Relaxed crystal structures

Mg2In2SeS4 (P-3m1), relaxed in optB86b-vdW:
{"group": "P-3m1", "cell": {"a": 3.904, "c": 15.786}, "sites": [["Mg", "2d", "1/3", "2/3", 0.1017], ["In", "2d", "1/3", "2/3", 0.6673], ["Se", "1a", 0, 0, 0], ["S", "2d", "1/3", "2/3", 0.4054], ["S", "2d", "1/3", "2/3", 0.8193]]}

Mg2Al2Se5 (P-3m1), relaxed in optB86b-vdW:
{"group": "P-3m1", "cell": {"a": 3.892, "c": 16.066}, "sites": [["Mg", "2d", "1/3", "2/3", 0.0993], ["Al", "2d", "1/3", "2/3", 0.669], ["Se", "1a", 0, 0, 0], ["Se", "2d", "1/3", "2/3", 0.3981], ["Se", "2d", "1/3", "2/3", 0.8126]]}

MgAl2As2S4 (P-3m1), relaxed in optB86b-vdW:
{"group": "P-3m1", "cell": {"a": 3.671, "c": 16.891}, "sites": [["Mg", "1a", 0, 0, 0], ["S", "2d", "1/3", "2/3", 0.0819], ["Al", "2d", "1/3", "2/3", 0.2102], ["S", "2d", "1/3", "2/3", 0.7317], ["As", "2d", "1/3", "2/3", 0.4595]]}

MgAl2As2Se4 (P-3m1), relaxed in optB86b-vdW:
{"group": "P-3m1", "cell": {"a": 3.825, "c": 17.427}, "sites": [["Mg", "1a", 0, 0, 0], ["Se", "2d", "1/3", "2/3", 0.0836], ["Al", "2d", "1/3", "2/3", 0.2157], ["Se", "2d", "1/3", "2/3", 0.7206], ["As", "2d", "1/3", "2/3", 0.4618]]}

MgGa2As2S4 (P-3m1), relaxed in optB86b-vdW:
{"group": "P-3m1", "cell": {"a": 3.689, "c": 16.853}, "sites": [["Mg", "1a", 0, 0, 0], ["S", "2d", "1/3", "2/3", 0.0806], ["Ga", "2d", "1/3", "2/3", 0.211], ["S", "2d", "1/3", "2/3", 0.7281], ["As", "2d", "1/3", "2/3", 0.4595]]}

MgGa2S4 (P-3m1), relaxed in optB86b-vdW:
{"group": "P-3m1", "cell": {"a": 3.718, "c": 12.241}, "sites": [["Mg", "1a", 0, 0, 0], ["S", "2d", "1/3", "2/3", 0.1101], ["Ga", "2d", "1/3", "2/3", 0.2897], ["S", "2d", "1/3", "2/3", 0.6278]]}

MgGa2As2Se2S2 (P-3m1), relaxed in optB86b-vdW:
{"group": "P-3m1", "cell": {"a": 3.778, "c": 17.014}, "sites": [["Mg", "1a", 0, 0, 0], ["S", "2d", "1/3", "2/3", 0.0781], ["Ga", "2d", "1/3", "2/3", 0.2075], ["Se", "2d", "1/3", "2/3", 0.7241], ["As", "2d", "1/3", "2/3", 0.4605]]}

MgAl2Sb2Se4 (P-3m1), relaxed in optB86b-vdW:
{"group": "P-3m1", "cell": {"a": 3.949, "c": 17.912}, "sites": [["Mg", "1a", 0, 0, 0], ["Se", "2d", "1/3", "2/3", 0.0789], ["Al", "2d", "1/3", "2/3", 0.2078], ["Se", "2d", "1/3", "2/3", 0.7333], ["Sb", "2d", "1/3", "2/3", 0.4528]]}

MgGa2As2Se4 (P-3m1), relaxed in optB86b-vdW:
{"group": "P-3m1", "cell": {"a": 3.845, "c": 17.3}, "sites": [["Mg", "1a", 0, 0, 0], ["Se", "2d", "1/3", "2/3", 0.0826], ["Ga", "2d", "1/3", "2/3", 0.2173], ["Se", "2d", "1/3", "2/3", 0.7169], ["As", "2d", "1/3", "2/3", 0.4617]]}

MgAl2As2Se2S2 (P-3m1), relaxed in optB86b-vdW:
{"group": "P-3m1", "cell": {"a": 3.762, "c": 17.123}, "sites": [["Mg", "1a", 0, 0, 0], ["S", "2d", "1/3", "2/3", 0.079], ["Al", "2d", "1/3", "2/3", 0.2059], ["Se", "2d", "1/3", "2/3", 0.7277], ["As", "2d", "1/3", "2/3", 0.4606]]}

MgGa2As2S4 (P-3m1), relaxed in r2SCAN+rVV10:
{"group": "P-3m1", "cell": {"a": 3.664, "c": 16.891}, "sites": [["Mg", "1a", 0, 0, 0], ["S", "2d", "1/3", "2/3", 0.0806], ["Ga", "2d", "1/3", "2/3", 0.2094], ["S", "2d", "1/3", "2/3", 0.731], ["As", "2d", "1/3", "2/3", 0.4601]]}

MgGa2As2S4 (R-3m), relaxed in optB86b-vdW:
{"group": "R-3m", "cell": {"a": 3.714, "c": 97.763}, "sites": [["Mg", "6c", 0, 0, 0.0627], ["Ga", "6c", 0, 0, 0.6931], ["Ga", "6c", 0, 0, 0.4323], ["S", "6c", 0, 0, 0.3494], ["S", "6c", 0, 0, 0.7156], ["S", "6c", 0, 0, 0.4099], ["S", "6c", 0, 0, 0.7761], ["As", "6c", 0, 0, 0.4745], ["As", "6c", 0, 0, 0.8215]]}
